Relaxed crystal structures

NiSe2 (Pnnm), relaxed in r2SCAN+rVV10:
{"group": "Pnnm", "cell": {"a": 4.943, "b": 5.986, "c": 3.722}, "sites": [["Ni", "2a", 0, 0, 0], ["Se", "4g", 0.1958, 0.3817, 0]]}

NiO2 (Pnnm), relaxed in r2SCAN+rVV10:
{"group": "Pnnm", "cell": {"a": 4.165, "b": 4.311, "c": 2.824}, "sites": [["Ni", "2a", 0, 0, 0], ["O", "4g", 0.2605, 0.3492, 0]]}

CuF2 (Pnnm), relaxed in r2SCAN+rVV10:
{"group": "Pnnm", "cell": {"a": 4.777, "b": 5.063, "c": 2.903}, "sites": [["Cu", "2a", 0, 0, 0], ["F", "4g", 0.293, 0.3438, 0]]}

CaF2 (P42/mnm), no spin, relaxed in r2SCAN+rVV10:
{"group": "P4_2/mnm", "cell": {"a": 5.141, "c": 3.555}, "sites": [["Ca", "2a", 0, 0, 0], ["F", "4f", 0.3076, 0.3076, 0]]}

NaF2 (Pnnm), relaxed in r2SCAN+rVV10:
{"group": "Pnnm", "cell": {"a": 4.017, "b": 5.661, "c": 3.466}, "sites": [["Na", "2a", 0, 0, 0], ["F", "4g", 0.1736, 0.3814, 0]]}

NaF2 (Pnnm), relaxed in HSE06:
{"group": "Pnnm", "cell": {"a": 4.181, "b": 5.616, "c": 3.567}, "sites": [["Na", "2a", 0, 0, 0], ["F", "4g", 0.1753, 0.3909, 0]]}

LiF2 (Pnnm), relaxed in r2SCAN+rVV10:
{"group": "Pnnm", "cell": {"a": 3.925, "b": 4.79, "c": 2.988}, "sites": [["Li", "2a", 0, 0, 0], ["F", "4g", 0.1961, 0.3774, 0]]}

CdO2 (Pnnm), relaxed in r2SCAN+rVV10:
{"group": "Pnnm", "cell": {"a": 4.084, "b": 5.287, "c": 3.484}, "sites": [["Cd", "2a", 0, 0, 0], ["O", "4g", 0.1476, 0.4184, 0]]}
